Orthorhombic BaCdAsCl from first principles

BaCdAsCl was modelled from BaPbAsCl (Pmm2; itself a randomly generated crystal) by replacing Pb by Cd.

Structure relaxed by PBEsol in our DFT code. Relaxed separately: the machine-learned potential PET-OMat-S.

Computing times, on virtual CPUs of a shared Intel Xeon (Granite Rapids) server
Method | k-points | One run
PBEsol (our DFT code) | 8×5×8 | 44 s on 1 CPU
SCAN (VASP) | 8×5×8 | not given
HSE06 (our DFT code) | 5×3×4 | 2.5 min on 1 CPU
PET-OMat-S | n/a | under 1 s on 1 CPU
One run is the wall time to compute the 4-atom cell from scratch, at fixed geometry with those k-points, plus any analysis of its bands, orbitals and charges, which differs between methods.

An atom moved by 0.9 Å as the cell relaxed, so its bonds may not be those that it was built with. The cell's proportions changed by 31% as it relaxed.

The crystal is orthorhombic (Pmm2). Its primitive cell in extended XYZ format, in Å:
4
Lattice="4.8152 0 0 0 5.8665 0 0 0 3.8532" pbc="T T T"
Cl 2.408 0 3.326
As 0 2.933 3.341
Ba 0 0 1.415
Cd 2.408 2.933 0.535

At 0 K, PBEsol finds no imaginary vibration at the zone centre, though PET-OMat-S finds a vibration that is very soft or unstable.

Property | Method and value
Formation energy (eV/atom) | PBEsol gives −1.073, PET-OMat-S gives −1.119
Volume per atom (Å³) | PBEsol gives 27.21, PET-OMat-S gives 30.47
Bulk modulus (GPa) | PBEsol gives 31, PET-OMat-S gives 27
Shear modulus (GPa) | PBEsol gives 18, PET-OMat-S gives 12
Debye temperature from elasticity (K) | PBEsol gives 197, PET-OMat-S gives 168
Highest TO phonon at Γ (cm⁻¹) | PBEsol gives 212, PET-OMat-S gives 220

It has no band gap in PBEsol.